Relaxed surfaces of Ga3AlN4 (Pm)

Miller indices refer to the conventional cell with roughly a = 5.1 Å, b = 3.2 Å, c = 5.5 Å, beta = 90.0°. A slab's termination, or an adsorbate's site, needn't be the most stable one. Unless it was free, the lattice is the bulk crystal's, which may come from another functional.

A (001) slab (3 Al, 9 Ga and 12 N atoms), relaxed in r2SCAN with the first 8 atoms held:
24
Lattice="3.1633 0 0 0 5.139 0 0 0 28.5374" pbc="T T F"
N 0 0.621 12.447
Ga 0 2.572 12.447
N 1.582 3.186 13.402
Ga 1.582 5.137 13.372
N 1.582 0.679 15.191
Al 1.582 2.574 15.191
N 0 3.173 16.06
Ga 0 5.136 16.091
N 0 0.621 6.955
Ga 0 2.407 7.247
Ga 1.582 0.02 7.783
N 1.582 3.212 7.923
N 1.582 0.683 9.701
Al 1.582 2.57 9.757
Ga 0 0.019 10.593
N 0 3.185 10.582
N 0 0.624 17.932
Ga 0 2.583 17.938
Ga 1.582 5.118 18.818
N 1.582 3.18 18.874
N 1.582 0.712 20.699
Al 1.582 2.609 20.746
Ga 0 5.004 21.317
N 0 3.204 21.466

A (011) slab (4 Al, 12 Ga and 16 N atoms), relaxed in r2SCAN with the first 16 atoms held:
32
Lattice="5.139 0 0 -0.0035 6.3248 0 0 0 23.0929" pbc="T T F"
N 3.186 1.624 9.749
Ga 5.137 1.598 9.734
Ga -0.003 4.743 9.724
N 3.173 4.717 9.709
N 0.621 0.006 10.641
Ga 2.572 0.006 10.641
N 0.679 3.173 10.644
Al 2.574 3.174 10.644
N 3.173 3.135 12.449
N 3.186 0.042 12.489
Ga 5.137 0.016 12.474
Ga 5.136 3.161 12.464
N 0.679 1.591 13.384
Al 2.574 1.591 13.384
N 0.618 4.749 13.381
Ga 2.569 4.749 13.381
N 3.209 3.211 7.033
N 3.208 6.297 7.058
Ga 5.004 3.182 7.211
Ga 5.004 6.324 7.222
N 0.669 1.593 7.848
Ga 2.616 1.596 7.806
Al 2.609 4.748 7.833
N 0.717 4.752 7.854
N 3.209 1.561 15.21
Ga 0.038 1.576 15.298
Ga 0.038 4.76 15.318
N 3.222 4.775 15.282
Al 2.445 0.012 15.859
Ga 2.421 3.164 15.885
N 0.701 0.011 16.105
N 0.627 3.164 16.131

A (010) slab (4 Al, 12 Ga and 16 N atoms), relaxed in r2SCAN with the first 16 atoms held:
32
Lattice="5.139 0 0 -0.0035 5.4769 0 0 0 25.0117" pbc="T T F"
Ga -0.002 2.759 10.133
N 3.186 2.789 10.133
N 0.679 4.578 10.133
Al 2.574 4.578 10.133
Ga 0.001 0.001 11.715
N 0.621 1.834 11.715
Ga 2.572 1.834 11.715
N 3.173 5.447 11.715
Ga -0.002 2.759 13.297
N 3.186 2.789 13.297
N 0.679 4.578 13.297
Al 2.574 4.578 13.297
Ga 0.001 0.001 14.878
N 0.621 1.834 14.878
Ga 2.572 1.834 14.878
N 3.173 5.447 14.878
N 3.22 2.784 6.965
N 0.709 4.587 6.959
Ga 5.035 2.937 7.143
Al 2.468 4.401 7.191
Ga 0.015 0.011 8.499
N 0.636 1.832 8.525
Ga 2.585 1.826 8.499
N 3.187 5.455 8.548
Ga 0.011 2.769 16.521
N 3.203 2.797 16.477
N 0.695 4.574 16.481
Al 2.586 4.57 16.492
Ga 5.037 0.185 17.848
Ga 2.459 1.675 17.849
N 3.219 5.474 17.981
N 0.65 1.861 18.086

A (013) slab (7 Al, 21 Ga and 28 N atoms), relaxed in r2SCAN with the first 24 atoms held:
56
Lattice="5.139 0 0 -0.0035 10.9571 0 0 0 23.4968" pbc="T T F"
N 3.173 5.463 10.132
N 3.186 0.024 10.202
Ga 5.137 0.009 10.176
N 0.679 3.658 10.17
Al 2.574 3.658 10.17
Ga 5.136 5.478 10.159
N 0.618 9.134 10.165
Ga 2.569 9.134 10.165
N 3.173 2.723 11.714
Ga 5.136 2.738 11.74
N 0.618 6.394 11.746
Ga 2.569 6.394 11.746
N 0.679 0.919 11.752
Al 2.574 0.919 11.752
N 3.182 8.242 11.783
Ga 5.134 8.226 11.757
N 0.618 3.654 13.328
Ga 2.569 3.654 13.328
Ga 5.134 5.487 13.338
N 0.675 9.136 13.333
Al 2.57 9.136 13.333
N 3.17 10.94 13.295
Ga 5.132 10.955 13.321
N 3.182 5.502 13.364
N 0.646 3.644 6.959
N 3.218 5.524 7.043
N 0.71 9.117 6.998
N 3.222 10.903 7.026
Ga 2.453 3.847 7.201
Ga 5.032 5.32 7.189
Al 2.472 9.284 7.226
Ga 5.038 10.766 7.188
Ga 2.587 0.928 8.538
Ga 0.011 2.743 8.533
Ga 0.011 8.204 8.527
N 3.19 8.187 8.548
N 0.64 0.925 8.56
N 3.2 2.764 8.604
N 0.692 6.398 8.566
Al 2.587 6.405 8.552
N 0.631 0.913 14.939
N 0.693 6.406 14.931
N 3.186 8.201 14.881
Ga 2.578 0.916 14.956
Ga 0.01 2.736 14.98
N 3.197 2.746 14.963
Al 2.589 6.412 14.951
Ga 0.006 8.207 14.954
Al 2.469 3.842 16.273
Ga 5.038 5.307 16.294
Ga 2.448 9.285 16.298
Ga 5.02 10.775 16.324
N 3.219 5.465 16.411
N 3.212 0.002 16.521
N 0.709 3.658 16.505
N 0.639 9.099 16.533

A (010) slab (8 Al, 24 Ga and 32 N atoms), relaxed in r2SCAN:
64
Lattice="5.139 0 0 -0.0071 10.9538 0 0 0 26.5934" pbc="T T F"
N 0.707 10.062 6.943
N 3.222 8.271 6.953
Ga 5.029 8.422 7.129
Al 2.457 9.871 7.191
Ga 0.026 0.093 8.429
Ga 2.603 7.224 8.429
N 3.201 0.002 8.525
N 0.633 1.873 8.547
N 0.655 7.278 8.473
N 3.211 5.457 8.647
Ga 2.435 1.727 8.789
Ga 5.018 5.586 8.791
Ga 0.011 2.751 10.095
Al 2.588 4.579 10.128
Ga 0.005 8.258 10.116
N 3.193 8.258 10.096
Al 2.58 10.029 10.141
N 0.683 10.066 10.089
N 3.206 2.788 10.153
N 0.701 4.569 10.158
Ga 0.017 0.008 11.676
N 0.627 1.846 11.73
N 3.182 5.428 11.748
N 0.629 7.301 11.683
Ga 2.588 7.295 11.672
N 3.181 10.929 11.695
Ga 2.576 1.836 11.761
Ga 0 5.467 11.759
Ga 0.01 2.753 13.32
N 3.197 2.783 13.328
N 0.689 4.574 13.329
Al 2.584 4.572 13.322
Ga 0.006 8.23 13.274
N 3.193 8.26 13.265
Al 2.581 10.049 13.272
N 0.686 10.051 13.264
Ga 2.572 7.312 14.833
Ga -0.003 10.944 14.834
N 3.178 10.905 14.846
N 0.633 1.824 14.911
Ga 2.591 1.818 14.921
Ga 0.013 5.485 14.918
N 3.185 5.453 14.898
N 0.624 7.323 14.863
N 3.202 8.264 16.44
N 0.697 10.046 16.436
Ga 0.008 2.782 16.477
N 3.197 2.781 16.497
N 0.687 4.589 16.504
Al 2.583 4.553 16.453
Ga 0.007 8.228 16.498
Al 2.584 10.056 16.466
Ga 5.022 0.11 17.802
Ga 2.432 7.204 17.805
N 3.208 10.934 17.946
N 0.63 7.35 18.047
N 0.659 1.801 18.12
N 3.197 5.479 18.069
Ga 2.606 1.747 18.164
Ga 0.022 5.57 18.164
Al 2.461 4.394 19.402
Ga 5.032 2.946 19.464
N 3.226 2.795 19.641
N 0.711 4.585 19.651
